Relaxed structures: Si0.96875Ge0.03125/Si0.46875Ge0.4375Sn0.09375 on Ge(110)

Each layer is strained to the substrate's lattice, and an alloy is one quasirandom cell.

Bulk Si0.46875Ge0.4375Sn0.09375, strained in its (110) plane (14 Ge, 15 Si and 3 Sn atoms), relaxed in r2SCAN+rVV10:
32
Lattice="7.9903 0 0 0 11.3 0 0 0 7.939" pbc="T T T"
Si 2.004 4.212 1.023
Ge 5.98 4.221 1.029
Ge 3.948 5.658 1.02
Si 1.89 9.796 1.026
Si 0.009 11.237 1.027
Sn 4.005 11.258 1.042
Ge 0.039 5.622 1.052
Si 6.122 9.873 1.126
Ge 2.014 2.753 2.886
Ge 7.978 1.382 2.962
Si 5.987 2.814 2.999
Si 7.982 7.106 3.002
Si 3.999 7.154 2.956
Si 1.973 8.466 2.994
Si 6.015 8.463 2.963
Si 4.02 1.485 3.067
Ge 5.983 9.98 4.841
Si 3.954 0.025 4.9
Sn 1.965 4.272 4.935
Ge 6.028 4.282 4.921
Si 7.912 5.736 4.905
Ge 4.067 5.769 4.937
Si 1.999 9.908 4.916
Si 0.035 11.285 4.934
Ge 4.002 1.426 6.85
Ge 6.015 2.834 6.922
Ge 0.069 6.976 6.925
Ge 1.995 8.483 6.92
Ge 7.983 1.32 6.968
Ge 1.975 2.783 7.04
Si 3.912 7.033 6.969
Sn 5.985 8.49 6.968

A superlattice of the two layers (30 Ge, 92 Si and 6 Sn atoms), relaxed in r2SCAN:
128
Lattice="7.9903 0 0 0 11.3 0 0 0 31.0188" pbc="T T T"
Si 5.99 4.264 0.943
Si 3.973 5.615 0.927
Si 2 4.229 1.017
Si 0.02 5.597 0.96
Si 2.004 9.906 0.958
Si 0.013 11.283 0.998
Si 3.988 11.29 1.017
Si 5.993 10.004 1.125
Si 5.993 2.817 2.835
Si 0.003 7.073 2.833
Si 3.993 7.072 2.82
Si 1.998 8.45 2.836
Si 0.012 1.456 2.851
Si 3.985 1.455 2.869
Si 1.998 2.82 2.902
Si 5.994 8.446 2.891
Si 5.997 4.255 4.73
Si 3.997 5.621 4.706
Si 7.989 5.645 4.738
Si 1.992 9.913 4.725
Si 3.998 11.286 4.739
Si 7.987 11.296 4.732
Si 1.994 4.267 4.765
Si 5.998 9.904 4.764
Si 0 1.432 6.634
Si 3.994 1.432 6.626
Si 1.997 2.816 6.644
Si 5.993 2.815 6.629
Ge 3.997 7.09 6.628
Si 7.989 7.087 6.633
Si 1.97 8.488 6.63
Si 6.021 8.488 6.657
Si 1.994 4.252 8.535
Si 5.995 4.253 8.529
Si 0 5.643 8.527
Si 3.994 5.62 8.55
Si 1.994 9.913 8.533
Si 5.995 9.916 8.542
Si 0 11.295 8.536
Si 3.995 11.289 8.511
Si 0 1.434 10.424
Si 3.995 1.424 10.395
Si 1.997 2.803 10.412
Si 5.993 2.806 10.418
Si 3.996 7.079 10.428
Si 7.988 7.094 10.416
Si 1.999 8.467 10.431
Si 5.989 8.47 10.427
Si 1.985 4.257 12.282
Si 6.005 4.257 12.305
Si 0.003 5.629 12.285
Si 3.993 5.613 12.299
Si 1.991 9.916 12.328
Si 5.997 9.917 12.316
Si 0.001 11.294 12.316
Si 3.992 11.295 12.288
Si 3.988 1.522 14.097
Si 0.004 1.414 14.226
Si 1.978 2.843 14.175
Si 6.008 2.813 14.189
Si 0.005 7.051 14.175
Ge 3.99 7.095 14.21
Si 6.042 8.437 14.172
Si 1.947 8.461 14.217
Si 1.997 4.235 16.091
Si 6.118 9.781 16.087
Sn 4.013 11.245 16.121
Si 7.976 11.241 16.118
Ge 5.989 4.204 16.177
Ge 0.021 5.664 16.175
Ge 3.97 5.653 16.208
Si 1.876 9.8 16.169
Ge 2.005 2.735 17.949
Si 6.013 8.477 18.037
Ge 7.96 1.353 18.086
Si 5.986 2.801 18.142
Si 7.976 7.112 18.142
Si 4.001 7.158 18.113
Si 1.97 8.473 18.14
Si 4.023 1.458 18.176
Ge 5.981 9.984 19.932
Si 3.949 0.025 20.032
Sn 1.965 4.249 20.023
Si 7.913 5.727 20.034
Ge 6.025 4.273 20.059
Ge 4.063 5.762 20.078
Si 1.999 9.904 20.058
Si 0.037 11.28 20.066
Ge 4.002 1.418 21.992
Ge 7.983 1.316 22.096
Ge 6.014 2.828 22.06
Ge 0.07 6.968 22.056
Si 3.909 7.024 22.105
Ge 1.996 8.479 22.056
Sn 5.982 8.486 22.068
Ge 1.975 2.781 22.155
Si 2.005 4.206 24.089
Ge 5.981 4.215 24.103
Ge 0.04 5.616 24.125
Ge 3.949 5.652 24.091
Si 1.888 9.792 24.097
Si 0.008 11.232 24.092
Sn 4.003 11.256 24.138
Si 6.122 9.863 24.18
Ge 7.978 1.375 26.027
Ge 2.011 2.758 25.967
Si 3.999 7.151 26.017
Si 6.02 8.451 26.021
Si 5.991 2.811 26.074
Si 7.986 7.09 26.08
Si 1.972 8.46 26.058
Si 4.019 1.487 26.173
Ge 5.987 9.965 27.903
Si 3.963 0.015 28.006
Sn 1.974 4.264 28.038
Ge 6.023 4.272 27.997
Si 7.912 5.743 28.006
Ge 4.073 5.771 27.992
Si 2.006 9.902 27.971
Si 0.037 11.279 27.994
Ge 4.015 1.334 30.037
Ge 7.978 1.332 30.013
Ge 5.998 2.83 30.009
Ge 0.069 7.011 30.024
Si 3.924 7.014 30.032
Ge 2.028 8.505 29.981
Ge 2 2.745 30.141
Sn 5.967 8.531 30.074
